Relaxed structures from a DFT study of interstitial H next to interstitial O in Ge (Fd-3m); at the measured lattice

They can include metastable forms, forms that only their symmetry keeps from distorting, and reference structures, such as a clean host or a free molecule. Many lattices were held, and may come from another functional. Learned potentials proposed many of the starting structures, and made any amorphous part.

A supercell with the defect (64 Ge, 1 H and 1 O atoms, charge +1), relaxed in r2SCAN:
66
Lattice="-11.3141 0.0001 0 -0.0001 11.3155 0 0 0 -11.3156" pbc="T T T"
H -4.535 10.192 -11.314
Ge -10.621 0.714 -10.599
Ge -7.789 3.556 -10.625
Ge -2.067 3.61 -10.59
Ge -10.63 6.346 -10.599
Ge -4.962 6.366 -10.611
Ge -7.894 9.112 -10.612
Ge -2.138 9.232 -10.602
Ge -4.6 1.018 -10.267
Ge -6.429 2.139 -9.162
Ge -0.677 2.161 -9.183
Ge -9.179 4.973 -9.191
Ge -3.537 4.97 -9.189
Ge -6.358 7.806 -9.221
Ge -0.74 7.768 -9.21
Ge -9.22 10.603 -9.2
Ge -3.363 10.664 -8.994
Ge -7.803 0.675 -7.762
Ge -4.936 3.517 -7.79
Ge -10.581 3.559 -7.766
Ge -7.756 6.383 -7.79
Ge -2.135 6.372 -7.763
Ge -10.627 9.17 -7.796
Ge -4.952 9.226 -7.787
Ge -1.974 0.766 -7.64
Ge -9.194 2.117 -6.354
Ge -6.357 4.923 -6.405
Ge -0.707 4.957 -6.363
Ge -9.209 7.766 -6.391
Ge -3.548 7.798 -6.372
Ge -6.367 10.606 -6.356
Ge -3.515 2.143 -6.335
Ge -0.635 10.583 -6.302
Ge -4.947 0.71 -4.96
Ge -7.774 3.537 -4.962
Ge -4.925 6.293 -5.014
Ge -10.614 6.365 -4.952
Ge -7.8 9.173 -4.98
Ge -10.579 0.7 -4.91
Ge -2.108 3.552 -4.925
Ge -2.14 9.206 -4.943
Ge -6.423 7.632 -3.676
Ge -6.332 2.146 -3.553
Ge -0.715 7.793 -3.552
Ge -0.725 2.099 -3.526
Ge -9.216 4.924 -3.55
Ge -3.512 4.97 -3.519
Ge -9.174 10.595 -3.525
Ge -3.568 10.611 -3.529
Ge -5.005 9.021 -2.321
Ge -7.796 0.772 -2.154
Ge -2.148 0.701 -2.095
Ge -10.63 3.523 -2.125
Ge -4.944 3.563 -2.115
Ge -7.818 6.335 -2.133
Ge -2.11 6.398 -2.106
Ge -10.627 9.195 -2.127
Ge -6.675 10.259 -1.049
Ge -9.213 2.132 -0.691
Ge -3.453 2.237 -0.704
Ge -6.371 4.964 -0.717
Ge -0.689 4.974 -0.716
Ge -9.266 7.725 -0.726
Ge -3.574 7.796 -0.713
Ge -0.708 10.62 -0.705
O -5.224 10.883 -0.001

A supercell with the defect (64 Ge, 1 H and 1 O atoms, charge +1), relaxed in HSE06:
66
Lattice="-11.3141 0.0001 0 -0.0001 11.3155 0 0 0 -11.3156" pbc="T T T"
Ge -10.618 0.712 -10.602
Ge -7.789 3.553 -10.622
Ge -2.067 3.607 -10.594
Ge -10.633 6.349 -10.598
Ge -4.96 6.364 -10.608
Ge -7.891 9.111 -10.607
Ge -2.136 9.231 -10.603
Ge -4.6 1.015 -10.269
Ge -6.427 2.141 -9.16
Ge -0.679 2.157 -9.188
Ge -9.185 4.97 -9.193
Ge -3.535 4.967 -9.191
Ge -6.359 7.801 -9.216
Ge -0.736 7.775 -9.205
Ge -9.216 10.606 -9.2
Ge -3.365 10.661 -8.996
Ge -7.8 0.676 -7.762
Ge -4.94 3.521 -7.788
Ge -10.585 3.555 -7.768
Ge -7.765 6.38 -7.788
Ge -2.131 6.37 -7.767
Ge -10.624 9.178 -7.791
Ge -4.95 9.22 -7.784
Ge -1.978 0.767 -7.642
Ge -9.193 2.119 -6.357
Ge -6.364 4.925 -6.405
Ge -0.706 4.956 -6.364
Ge -9.207 7.771 -6.387
Ge -3.543 7.793 -6.372
Ge -6.364 10.605 -6.358
Ge -3.52 2.142 -6.338
Ge -0.637 10.589 -6.3
Ge -4.947 0.707 -4.958
Ge -7.776 3.536 -4.959
Ge -4.931 6.295 -5.016
Ge -10.612 6.364 -4.952
Ge -7.799 9.178 -4.977
Ge -10.581 0.707 -4.91
Ge -2.113 3.551 -4.929
Ge -2.135 9.201 -4.944
Ge -6.424 7.636 -3.673
Ge -6.333 2.143 -3.554
Ge -0.723 2.108 -3.527
Ge -9.212 4.929 -3.547
Ge -3.52 4.967 -3.525
Ge -0.712 7.789 -3.549
Ge -9.178 10.598 -3.527
Ge -3.562 10.608 -3.532
Ge -5.002 9.023 -2.32
Ge -7.797 0.77 -2.156
Ge -2.143 0.702 -2.1
Ge -10.626 3.528 -2.123
Ge -4.947 3.559 -2.116
Ge -7.814 6.337 -2.128
Ge -2.117 6.394 -2.11
Ge -10.623 9.193 -2.125
Ge -6.672 10.259 -1.047
Ge -9.21 2.132 -0.693
Ge -3.453 2.234 -0.708
Ge -6.369 4.962 -0.714
Ge -0.692 4.976 -0.717
Ge -9.263 7.725 -0.722
Ge -3.573 7.794 -0.713
Ge -0.706 10.618 -0.708
H -4.541 10.198 0.001
O -5.228 10.887 -0.001

A supercell with the defect (64 Ge, 1 H and 1 O atoms, charge +1), relaxed in PBEsol:
66
Lattice="-11.3141 0.0001 0 -0.0001 11.3155 0 0 0 -11.3156" pbc="T T T"
Ge -10.62 0.712 -10.6
Ge -7.794 3.559 -10.624
Ge -2.072 3.611 -10.596
Ge -10.635 6.35 -10.598
Ge -4.961 6.363 -10.607
Ge -7.896 9.117 -10.604
Ge -2.141 9.238 -10.605
Ge -4.595 1.017 -10.267
Ge -6.438 2.128 -9.172
Ge -0.684 2.159 -9.193
Ge -9.186 4.975 -9.19
Ge -3.537 4.967 -9.186
Ge -6.363 7.801 -9.22
Ge -0.745 7.773 -9.21
Ge -9.22 10.608 -9.193
Ge -3.359 10.664 -8.987
Ge -7.804 0.676 -7.753
Ge -4.944 3.507 -7.8
Ge -10.588 3.555 -7.773
Ge -7.764 6.384 -7.786
Ge -2.133 6.37 -7.763
Ge -10.628 9.172 -7.794
Ge -4.953 9.22 -7.79
Ge -1.968 0.771 -7.631
Ge -9.198 2.122 -6.355
Ge -6.362 4.919 -6.413
Ge -0.705 4.955 -6.365
Ge -9.21 7.771 -6.386
Ge -3.546 7.797 -6.373
Ge -6.362 10.603 -6.357
Ge -3.521 2.142 -6.338
Ge -0.629 10.584 -6.293
Ge -4.945 0.705 -4.959
Ge -7.779 3.541 -4.961
Ge -4.926 6.287 -5.023
Ge -10.612 6.363 -4.951
Ge -7.799 9.179 -4.977
Ge -10.576 0.705 -4.902
Ge -2.113 3.553 -4.93
Ge -2.139 9.204 -4.942
Ge -6.428 7.625 -3.685
Ge -6.333 2.147 -3.562
Ge -0.713 7.791 -3.552
Ge -0.726 2.107 -3.529
Ge -9.211 4.932 -3.543
Ge -3.514 4.972 -3.522
Ge -9.164 10.602 -3.516
Ge -3.562 10.611 -3.525
Ge -5.006 9.017 -2.329
Ge -2.144 0.706 -2.096
Ge -7.785 0.781 -2.144
Ge -10.631 3.529 -2.125
Ge -4.949 3.563 -2.122
Ge -7.816 6.342 -2.122
Ge -2.116 6.402 -2.106
Ge -10.623 9.195 -2.129
Ge -6.674 10.254 -1.049
Ge -9.216 2.137 -0.691
Ge -3.458 2.239 -0.712
Ge -6.369 4.963 -0.715
Ge -0.692 4.979 -0.718
Ge -9.268 7.731 -0.72
Ge -3.58 7.799 -0.71
Ge -0.705 10.62 -0.709
H -4.5 10.158 0
O -5.203 10.862 -0.001

A supercell with the defect (64 Ge, 1 H and 1 O atoms, charge +1), relaxed in RPBE:
66
Lattice="-11.3141 0.0001 0 -0.0001 11.3155 0 0 0 -11.3156" pbc="T T T"
Ge -10.62 0.711 -10.6
Ge -7.794 3.561 -10.626
Ge -2.07 3.614 -10.597
Ge -10.636 6.348 -10.594
Ge -4.959 6.362 -10.607
Ge -7.898 9.116 -10.601
Ge -2.143 9.238 -10.604
Ge -4.587 1.027 -10.255
Ge -6.447 2.125 -9.174
Ge -0.684 2.161 -9.195
Ge -9.183 4.976 -9.188
Ge -3.538 4.965 -9.185
Ge -6.36 7.803 -9.221
Ge -0.749 7.772 -9.21
Ge -9.22 10.608 -9.192
Ge -3.351 10.665 -8.978
Ge -7.804 0.673 -7.751
Ge -4.948 3.503 -7.805
Ge -10.586 3.555 -7.773
Ge -7.76 6.387 -7.786
Ge -2.134 6.369 -7.761
Ge -10.631 9.171 -7.797
Ge -4.952 9.222 -7.793
Ge -1.959 0.776 -7.624
Ge -9.198 2.121 -6.354
Ge -6.362 4.916 -6.417
Ge -0.705 4.954 -6.364
Ge -9.211 7.772 -6.387
Ge -3.547 7.799 -6.374
Ge -6.362 10.601 -6.356
Ge -3.523 2.145 -6.339
Ge -0.625 10.581 -6.288
Ge -4.943 0.705 -4.96
Ge -7.778 3.542 -4.962
Ge -4.923 6.283 -5.028
Ge -10.61 6.362 -4.951
Ge -7.802 9.181 -4.977
Ge -10.573 0.705 -4.899
Ge -2.114 3.554 -4.929
Ge -2.141 9.205 -4.942
Ge -6.434 7.617 -3.692
Ge -6.33 2.147 -3.564
Ge -0.712 7.792 -3.554
Ge -0.73 2.103 -3.53
Ge -9.212 4.929 -3.542
Ge -3.513 4.974 -3.519
Ge -9.16 10.606 -3.511
Ge -3.564 10.61 -3.523
Ge -5.007 9.009 -2.338
Ge -2.145 0.703 -2.094
Ge -7.782 0.79 -2.142
Ge -10.633 3.526 -2.128
Ge -4.95 3.564 -2.123
Ge -7.818 6.342 -2.121
Ge -2.114 6.407 -2.105
Ge -10.622 9.196 -2.131
Ge -6.684 10.246 -1.06
Ge -9.218 2.137 -0.69
Ge -3.458 2.241 -0.714
Ge -6.368 4.964 -0.715
Ge -0.691 4.98 -0.721
Ge -9.271 7.728 -0.718
Ge -3.58 7.801 -0.712
Ge -0.705 10.617 -0.708
H -4.506 10.164 0.001
O -5.202 10.861 -0.001
